Relaxed structures: Pm-3m LaAlO3(110) on Pnma Sb2S3(101)

3 cells of LaAlO3(110) on 1 of Sb2S3(101), with [001] along [010]; the film is strained by +1.7% and +0.1% in the plane and −0.4% along its normal. The learned potential PET-MAD placed the film on the substrate, for up to three pairs of terminations. DFT then relaxed up to 6 Å on each side of the interface, with the rest of the substrate held and the rest of the film rigid, and the same atoms of each slab alone.

The strained slab of Pm-3m LaAlO3(110) alone (21 Al, 21 La and 63 O atoms), relaxed in r2SCAN+rVV10:
105
Lattice="3.8389 0 0 0 16.0262 0 0 0 32" pbc="T T F"
O 0.959 1.157 7.019
O 0.959 6.499 7.019
O 0.959 11.841 7.019
La 2.878 0.181 7.938
La 2.878 5.523 7.938
La 2.878 10.865 7.938
O 2.878 2.896 7.965
O 2.878 8.238 7.965
O 2.878 13.581 7.965
Al 0.959 2.629 8.098
Al 0.959 7.971 8.098
Al 0.959 13.313 8.099
O 0.959 4.211 9.151
O 0.959 9.553 9.151
O 0.959 14.895 9.151
O 0.958 1.581 9.554
O 0.959 6.923 9.554
O 0.958 12.265 9.554
Al 0.959 0.105 10.668
O 2.878 0.08 10.66
La 2.878 2.803 10.694
Al 0.959 5.447 10.668
O 2.878 5.422 10.66
La 2.878 8.145 10.694
Al 0.959 10.789 10.668
O 2.878 10.764 10.66
La 2.878 13.487 10.694
O 0.958 4.038 11.929
O 0.959 9.38 11.929
O 0.958 14.722 11.929
O 0.958 1.352 12.095
O 0.959 6.694 12.095
O 0.959 12.036 12.095
La 2.878 0.104 13.341
Al 0.959 2.775 13.341
O 2.878 2.775 13.341
La 2.878 5.446 13.341
Al 0.959 8.117 13.341
O 2.878 8.117 13.341
La 2.878 10.788 13.341
Al 0.959 13.459 13.341
O 2.878 13.459 13.341
O 0.959 1.44 14.671
O 0.959 4.111 14.671
O 0.959 6.782 14.671
O 0.959 9.453 14.671
O 0.959 12.124 14.671
O 0.959 14.795 14.671
Al 0.959 0.104 16
O 2.878 0.104 16
La 2.878 2.775 16
Al 0.959 5.446 16
O 2.878 5.446 16
La 2.878 8.117 16
Al 0.959 10.788 16
O 2.878 10.788 16
La 2.878 13.459 16
O 0.959 1.44 17.33
O 0.959 4.111 17.33
O 0.959 6.782 17.33
O 0.959 9.453 17.33
O 0.959 12.124 17.33
O 0.959 14.795 17.33
La 2.878 0.104 18.66
Al 0.959 2.775 18.66
O 2.878 2.775 18.66
La 2.878 5.446 18.66
Al 0.959 8.117 18.66
O 2.878 8.117 18.66
La 2.878 10.788 18.66
Al 0.959 13.459 18.66
O 2.878 13.459 18.66
O 0.96 1.357 19.901
O 0.96 6.699 19.901
O 0.96 12.041 19.901
O 0.96 4.046 20.056
O 0.96 9.388 20.056
O 0.96 14.73 20.056
Al 0.96 0.105 21.323
O 2.878 0.083 21.323
La 2.876 2.807 21.298
Al 0.96 5.447 21.323
O 2.878 5.425 21.323
La 2.876 8.149 21.298
Al 0.96 10.789 21.323
O 2.878 10.767 21.323
La 2.876 13.492 21.298
O 0.961 1.573 22.445
O 0.961 6.915 22.445
O 0.961 12.257 22.445
O 0.96 4.203 22.824
O 0.96 9.545 22.824
O 0.96 14.887 22.824
Al 0.96 2.635 23.896
Al 0.96 7.977 23.896
Al 0.96 13.319 23.896
La 2.878 0.201 24.038
O 2.878 2.895 24.036
La 2.878 5.543 24.038
O 2.878 8.237 24.036
La 2.878 10.885 24.038
O 2.878 13.579 24.036
O 0.958 1.148 24.98
O 0.958 6.49 24.98
O 0.958 11.832 24.98
